Relaxed structures: C2/m As2Te3(100) on I4/mmm Sr3Ti2O7(001)

2 cells of As2Te3(100) on 5 of Sr3Ti2O7(001), with [010] along [010]; the film is strained by −2.8% and −3.1% in the plane and +2.6% along its normal. The learned potential PET-MAD placed the film on the substrate, for up to three pairs of terminations. DFT then relaxed up to 6 Å on each side of the interface, with the rest of the substrate held and the rest of the film rigid, and the same atoms of each slab alone.

The interface (32 As, 70 O, 30 Sr, 48 Te and 20 Ti atoms), relaxed in r2SCAN+rVV10:
200
Lattice="3.896 0 0 0 19.4802 0 0 0 64" pbc="T T F"
O 3.892 3.893 7.156
O 3.892 7.789 7.156
O 3.892 11.685 7.156
O 3.892 15.581 7.156
O 3.892 19.477 7.156
Sr 1.956 1.951 7.356
Sr 1.956 5.848 7.356
Sr 1.956 9.744 7.356
Sr 1.956 13.64 7.356
Sr 1.956 17.536 7.356
Ti 0.005 0.002 9.065
O 1.947 -0.002 9.104
O 3.895 1.946 9.104
Ti 0.005 3.898 9.065
O 1.947 3.894 9.104
O 3.895 5.842 9.104
Ti 0.005 7.794 9.065
O 1.947 7.79 9.104
O 3.895 9.738 9.104
Ti 0.005 11.69 9.065
O 1.947 11.686 9.104
O 3.895 13.634 9.104
Ti 0.005 15.586 9.065
O 1.947 15.582 9.104
O 3.895 17.53 9.104
O 3.894 -0.002 11.072
Sr 1.953 1.949 11.087
O 3.894 3.894 11.072
Sr 1.953 5.845 11.087
O 3.894 7.79 11.072
Sr 1.953 9.741 11.087
O 3.894 11.686 11.072
Sr 1.953 13.637 11.087
O 3.894 15.582 11.072
Sr 1.953 17.534 11.087
Ti 0 0 13.041
O 1.948 0 13.012
O 0 1.948 13.012
Ti 0 3.896 13.041
O 1.948 3.896 13.012
O 0 5.844 13.012
Ti 0 7.792 13.041
O 1.948 7.792 13.012
O 0 9.74 13.012
Ti 0 11.688 13.041
O 1.948 11.688 13.012
O 0 13.636 13.012
Ti 0 15.584 13.041
O 1.948 15.584 13.012
O 0 17.532 13.012
Sr 1.948 1.948 14.81
Sr 1.948 5.844 14.81
Sr 1.948 9.74 14.81
Sr 1.948 13.636 14.81
Sr 1.948 17.532 14.81
O 0 0 14.998
O 0 3.896 14.998
O 0 7.792 14.998
O 0 11.688 14.998
O 0 15.584 14.998
O 1.948 1.948 17.285
O 1.948 5.844 17.285
O 1.948 9.74 17.285
O 1.948 13.636 17.285
O 1.948 17.532 17.285
Sr 0 0 17.473
Sr 0 3.896 17.473
Sr 0 7.792 17.473
Sr 0 11.688 17.473
Sr 0 15.584 17.473
Ti 1.948 1.948 19.242
Ti 1.948 5.844 19.242
Ti 1.948 9.74 19.242
Ti 1.948 13.636 19.242
Ti 1.948 17.532 19.242
O 1.948 0 19.271
O 0 1.948 19.271
O 1.948 3.896 19.271
O 0 5.844 19.271
O 1.948 7.792 19.271
O 0 9.74 19.271
O 1.948 11.688 19.271
O 0 13.636 19.271
O 1.948 15.584 19.271
O 0 17.532 19.271
Sr 3.892 0.007 21.203
O 1.949 1.956 21.212
Sr 3.894 3.884 21.211
O 1.964 5.846 21.229
Sr 3.894 7.8 21.209
O 1.947 9.731 21.215
Sr 3.89 11.69 21.204
O 1.946 13.635 21.21
Sr 3.891 15.588 21.195
O 1.952 17.534 21.209
O 1.946 0.005 23.16
O 0 1.949 23.181
Ti 1.942 1.946 23.224
O 1.951 3.896 23.179
O 0.017 5.847 23.198
Ti 1.941 5.84 23.212
O 1.947 7.79 23.199
Ti 1.936 9.757 23.218
O 3.893 9.75 23.174
O 1.942 11.69 23.167
Ti 1.931 13.634 23.207
O 3.889 13.632 23.166
O 1.938 15.587 23.166
O 0.001 17.539 23.164
Ti 1.935 17.545 23.204
Sr 3.868 7.838 24.92
Sr 3.856 15.582 24.877
Sr 3.883 3.876 24.959
Sr 3.881 11.707 24.967
Sr 3.887 19.474 24.952
O 1.951 1.937 25.129
O 1.95 9.759 25.125
O 1.949 13.629 25.116
O 1.97 17.566 25.113
O 2.018 5.799 25.155
Te 0.946 6.253 27.811
Te 0.981 15.922 28.049
As 2.908 7.651 29.08
As 2.935 17.412 29.181
Te 2.863 2.917 29.253
Te 2.886 12.698 29.308
As 0.905 4.644 30.345
As 0.935 14.36 30.455
Te 0.921 9.737 30.792
Te 0.933 19.45 30.774
Te 2.861 6.459 31.423
Te 2.889 16.198 31.522
As 2.883 1.83 31.781
As 2.892 11.561 31.839
Te 0.926 3.537 32.847
Te 0.926 13.225 32.987
As 0.926 8.553 33.138
As 0.924 18.287 33.143
Te 2.87 0.272 34.327
Te 2.87 10.012 34.327
Te 2.865 5.852 35.35
Te 2.865 15.592 35.35
As 0.918 7.242 36.594
As 0.918 16.982 36.594
Te 0.917 2.506 36.783
Te 0.917 12.246 36.783
As 2.867 4.188 37.873
As 2.867 13.928 37.873
Te 2.865 9.247 38.221
Te 2.865 18.987 38.221
Te 0.919 6.028 38.948
Te 0.919 15.768 38.948
As 0.92 1.354 39.287
As 0.92 11.094 39.287
Te 2.869 3.038 40.377
Te 2.869 12.779 40.377
As 2.87 8.044 40.572
As 2.87 17.784 40.572
Te 0.922 9.437 41.818
Te 0.922 19.177 41.818
Te 0.917 5.277 42.84
Te 0.917 15.017 42.84
As 2.866 6.666 44.085
As 2.866 16.406 44.085
Te 2.865 1.93 44.274
Te 2.865 11.67 44.274
As 0.919 3.613 45.364
As 0.919 13.353 45.364
Te 0.917 8.671 45.711
Te 0.917 18.412 45.711
Te 2.867 5.453 46.439
Te 2.867 15.193 46.439
As 2.868 0.779 46.777
As 2.868 10.519 46.777
Te 0.921 2.463 47.868
Te 0.921 12.203 47.868
As 0.922 7.468 48.062
As 0.922 17.208 48.062
Te 2.87 8.861 49.309
Te 2.87 18.601 49.309
Te 2.865 4.701 50.331
Te 2.865 14.441 50.331
As 0.918 6.091 51.575
As 0.918 15.831 51.575
Te 0.911 1.34 51.796
Te 0.911 11.08 51.796
As 2.861 3.055 52.886
As 2.861 12.795 52.886
Te 2.861 8.14 53.325
Te 2.861 17.881 53.325
Te 0.914 4.894 53.916
Te 0.914 14.634 53.916
As 0.909 0.278 54.324
As 0.909 10.018 54.324
Te 2.859 2 55.411
Te 2.859 11.74 55.411
As 2.868 6.998 55.695
As 2.868 16.738 55.695
Te 0.917 8.432 56.893
Te 0.917 18.172 56.893

The strained slab of C2/m As2Te3(100) alone (32 As and 48 Te atoms), relaxed in r2SCAN+rVV10:
80
Lattice="3.896 0 0 0 19.4802 0 0 0 43.2" pbc="T T F"
Te 0.942 6.195 7.092
Te 0.943 15.936 7.091
As 2.89 7.629 8.273
As 2.89 17.37 8.273
Te 2.892 2.908 8.547
Te 2.892 12.648 8.547
As 0.943 4.621 9.626
As 0.943 14.361 9.625
Te 0.945 9.718 10.04
Te 0.945 19.458 10.042
Te 2.892 6.479 10.642
Te 2.892 16.219 10.642
As 2.893 1.821 11.057
As 2.893 11.56 11.057
Te 0.944 3.541 12.137
Te 0.944 13.281 12.136
As 0.947 8.543 12.393
As 0.947 18.282 12.395
Te 2.895 0.25 13.593
Te 2.895 9.99 13.593
Te 2.891 5.83 14.616
Te 2.891 15.57 14.616
As 0.943 7.22 15.86
As 0.943 16.959 15.86
Te 0.942 2.483 16.049
Te 0.942 12.224 16.049
As 2.892 4.166 17.139
As 2.892 13.906 17.139
Te 2.89 9.225 17.487
Te 2.89 18.965 17.487
Te 0.945 6.006 18.214
Te 0.945 15.746 18.214
As 0.945 1.332 18.553
As 0.945 11.072 18.553
Te 2.894 3.017 19.643
Te 2.894 12.757 19.643
As 2.895 8.022 19.838
As 2.895 17.762 19.838
Te 0.947 9.414 21.084
Te 0.947 19.154 21.084
Te 0.943 5.255 22.106
Te 0.943 14.995 22.106
As 2.891 6.644 23.351
As 2.891 16.384 23.351
Te 2.89 1.908 23.54
Te 2.89 11.648 23.54
As 0.944 3.591 24.63
As 0.944 13.331 24.63
Te 0.942 8.649 24.977
Te 0.942 18.39 24.977
Te 2.893 5.431 25.705
Te 2.893 15.171 25.705
As 2.893 0.757 26.043
As 2.893 10.497 26.043
Te 0.946 2.441 27.134
Te 0.946 12.181 27.134
As 0.947 7.447 27.329
As 0.947 17.186 27.329
Te 2.895 8.839 28.575
Te 2.895 18.579 28.575
Te 2.891 4.679 29.597
Te 2.891 14.419 29.597
As 0.943 6.069 30.841
As 0.943 15.809 30.841
Te 0.936 1.318 31.062
Te 0.936 11.058 31.062
As 2.887 3.033 32.152
As 2.887 12.773 32.152
Te 2.887 8.118 32.591
Te 2.887 17.858 32.591
Te 0.94 4.872 33.182
Te 0.94 14.612 33.182
As 0.935 0.256 33.59
As 0.935 9.996 33.59
Te 2.884 1.978 34.678
Te 2.884 11.718 34.678
As 2.894 6.976 34.961
As 2.894 16.716 34.961
Te 0.942 8.41 36.159
Te 0.942 18.15 36.159
